Relaxed crystal structures

ZrTi2Ni9 (R-3m), relaxed in r2SCAN:
{"group": "R-3m", "cell": {"a": 5.124, "c": 18.795}, "sites": [["Zr", "3a", 0, 0, 0], ["Ti", "6c", 0, 0, 0.2188], ["Ni", "9e", 0.5, 0, 0], ["Ni", "18h", 0.492, 0.508, 0.2212]]}

TiNi9Si2 (P4/mmm), relaxed in r2SCAN:
{"group": "P4/mmm", "cell": {"a": 3.511, "c": 10.436}, "sites": [["Ti", "1a", 0, 0, 0], ["Si", "2g", 0, 0, 0.336], ["Ni", "1c", 0.5, 0.5, 0], ["Ni", "2h", 0.5, 0.5, 0.3376], ["Ni", "4i", 0, 0.5, 0.1739], ["Ni", "2e", 0, 0.5, 0.5]]}

TiNb2Ni9 (I4/mmm), relaxed in r2SCAN:
{"group": "I4/mmm", "cell": {"a": 3.593, "c": 22.051}, "sites": [["Ti", "2a", 0, 0, 0], ["Nb", "4e", 0, 0, 0.3346], ["Ni", "2b", 0, 0, 0.5], ["Ni", "4e", 0, 0, 0.1658], ["Ni", "4d", 0, 0.5, 0.25], ["Ni", "8g", 0, 0.5, 0.0824]]}

Hf2TiNi9 (R-3m), relaxed in r2SCAN:
{"group": "R-3m", "cell": {"a": 5.173, "c": 18.941}, "sites": [["Ti", "3a", 0, 0, 0], ["Hf", "6c", 0, 0, 0.2184], ["Ni", "9e", 0.5, 0, 0], ["Ni", "18h", 0.491, 0.509, 0.225]]}

Hf2ZrNi9 (R-3m), relaxed in r2SCAN:
{"group": "R-3m", "cell": {"a": 5.246, "c": 19.12}, "sites": [["Zr", "3a", 0, 0, 0], ["Hf", "6c", 0, 0, 0.2184], ["Ni", "9e", 0.5, 0, 0], ["Ni", "18h", 0.488, 0.512, 0.2232]]}

Ti2Ni9Si (R-3m), relaxed in r2SCAN:
{"group": "R-3m", "cell": {"a": 5.002, "c": 18.362}, "sites": [["Si", "3a", 0, 0, 0], ["Ti", "6c", 0, 0, 0.2179], ["Ni", "9e", 0.5, 0, 0], ["Ni", "18h", 0.4968, 0.5032, 0.2241]]}

ScHf2Ni9 (R-3m), relaxed in r2SCAN:
{"group": "R-3m", "cell": {"a": 5.232, "c": 19.024}, "sites": [["Sc", "3a", 0, 0, 0], ["Hf", "6c", 0, 0, 0.2185], ["Ni", "9e", 0.5, 0, 0], ["Ni", "18h", 0.488, 0.512, 0.2232]]}

Ta2NbNi9 (I4/mmm), relaxed in r2SCAN:
{"group": "I4/mmm", "cell": {"a": 3.602, "c": 22.229}, "sites": [["Nb", "2a", 0, 0, 0], ["Ta", "4e", 0, 0, 0.3333], ["Ni", "2b", 0, 0, 0.5], ["Ni", "4e", 0, 0, 0.1668], ["Ni", "4d", 0, 0.5, 0.25], ["Ni", "8g", 0, 0.5, 0.0836]]}

MgTa2Ni9 (R-3m), relaxed in r2SCAN:
{"group": "R-3m", "cell": {"a": 5.128, "c": 18.728}, "sites": [["Mg", "3a", 0, 0, 0], ["Ta", "6c", 0, 0, 0.2197], ["Ni", "9e", 0.5, 0, 0], ["Ni", "18h", 0.4923, 0.5077, 0.2222]]}

Ta2Ni9Zn (R-3m), relaxed in r2SCAN:
{"group": "R-3m", "cell": {"a": 5.1, "c": 18.641}, "sites": [["Zn", "3a", 0, 0, 0], ["Ta", "6c", 0, 0, 0.219], ["Ni", "9e", 0.5, 0, 0], ["Ni", "18h", 0.4939, 0.5061, 0.2232]]}

HfTi2Ni9 (R-3m), relaxed in r2SCAN:
{"group": "R-3m", "cell": {"a": 5.116, "c": 18.745}, "sites": [["Hf", "3a", 0, 0, 0], ["Ti", "6c", 0, 0, 0.219], ["Ni", "9e", 0.5, 0, 0], ["Ni", "18h", 0.4923, 0.5077, 0.2214]]}

Ti2Ni9Sn (R-3m), relaxed in r2SCAN:
{"group": "R-3m", "cell": {"a": 5.117, "c": 18.698}, "sites": [["Sn", "3a", 0, 0, 0], ["Ti", "6c", 0, 0, 0.2184], ["Ni", "9e", 0.5, 0, 0], ["Ni", "18h", 0.4931, 0.5069, 0.221]]}

HfTi2Ni9 (P4/mmm), relaxed in r2SCAN:
{"group": "P4/mmm", "cell": {"a": 3.619, "c": 10.81}, "sites": [["Hf", "1a", 0, 0, 0], ["Ti", "2g", 0, 0, 0.3371], ["Ni", "1c", 0.5, 0.5, 0], ["Ni", "2h", 0.5, 0.5, 0.3371], ["Ni", "4i", 0, 0.5, 0.175], ["Ni", "2e", 0, 0.5, 0.5]]}

Hf2ZrNi9 (P4/mmm), relaxed in r2SCAN:
{"group": "P4/mmm", "cell": {"a": 3.701, "c": 11.115}, "sites": [["Zr", "1a", 0, 0, 0], ["Hf", "2g", 0, 0, 0.3339], ["Ni", "1c", 0.5, 0.5, 0], ["Ni", "2h", 0.5, 0.5, 0.334], ["Ni", "4i", 0, 0.5, 0.1678], ["Ni", "2e", 0, 0.5, 0.5]]}

MgTa2Ni9 (P-3m1), relaxed in PBEsol:
{"group": "P-3m1", "cell": {"a": 5.115, "c": 6.227}, "sites": [["Mg", "1a", 0, 0, 0], ["Ta", "2d", "1/3", "2/3", 0.3338], ["Ni", "3e", 0.5, 0, 0], ["Ni", "6i", 0.8319, 0.1681, 0.3351]]}

Ta2Ni9Zn (P-3m1), relaxed in PBEsol:
{"group": "P-3m1", "cell": {"a": 5.087, "c": 6.189}, "sites": [["Zn", "1a", 0, 0, 0], ["Ta", "2d", "1/3", "2/3", 0.3406], ["Ni", "3e", 0.5, 0, 0], ["Ni", "6i", 0.8337, 0.1663, 0.33]]}

Ta2Ni9Be (P-3m1), relaxed in PBEsol:
{"group": "P-3m1", "cell": {"a": 5.041, "c": 6.125}, "sites": [["Be", "1a", 0, 0, 0], ["Ta", "2d", "1/3", "2/3", 0.3445], ["Ni", "3e", 0.5, 0, 0], ["Ni", "6i", 0.8366, 0.1634, 0.3228]]}

Nb2Ni9Zn (P-3m1), relaxed in PBEsol:
{"group": "P-3m1", "cell": {"a": 5.089, "c": 6.188}, "sites": [["Zn", "1a", 0, 0, 0], ["Nb", "2d", "1/3", "2/3", 0.3416], ["Ni", "3e", 0.5, 0, 0], ["Ni", "6i", 0.8335, 0.1665, 0.3299]]}

Ta2Ni9Zn (P-3m1), relaxed in r2SCAN:
{"group": "P-3m1", "cell": {"a": 5.102, "c": 6.205}, "sites": [["Zn", "1a", 0, 0, 0], ["Ta", "2d", "1/3", "2/3", 0.3412], ["Ni", "3e", 0.5, 0, 0], ["Ni", "6i", 0.8338, 0.1662, 0.3298]]}

Ta2Ni9Zn (P4/mmm), relaxed in r2SCAN:
{"group": "P4/mmm", "cell": {"a": 3.616, "c": 10.697}, "sites": [["Zn", "1a", 0, 0, 0], ["Ta", "2g", 0, 0, 0.3247], ["Ni", "1c", 0.5, 0.5, 0], ["Ni", "2h", 0.5, 0.5, 0.3331], ["Ni", "4i", 0, 0.5, 0.1635], ["Ni", "2e", 0, 0.5, 0.5]]}

Ta2Ni9Zn (I4/mmm), relaxed in r2SCAN:
{"group": "I4/mmm", "cell": {"a": 3.605, "c": 21.494}, "sites": [["Zn", "2a", 0, 0, 0], ["Ta", "4e", 0, 0, 0.1643], ["Ni", "2b", 0, 0, 0.5], ["Ni", "4e", 0, 0, 0.3371], ["Ni", "4d", 0, 0.5, 0.25], ["Ni", "8g", 0, 0.5, 0.0807]]}

Ta2Ni9Zn (I4/mmm), relaxed in PBEsol:
{"group": "I4/mmm", "cell": {"a": 3.595, "c": 21.439}, "sites": [["Zn", "2a", 0, 0, 0], ["Ta", "4e", 0, 0, 0.1643], ["Ni", "2b", 0, 0, 0.5], ["Ni", "4e", 0, 0, 0.337], ["Ni", "4d", 0, 0.5, 0.25], ["Ni", "8g", 0, 0.5, 0.0809]]}
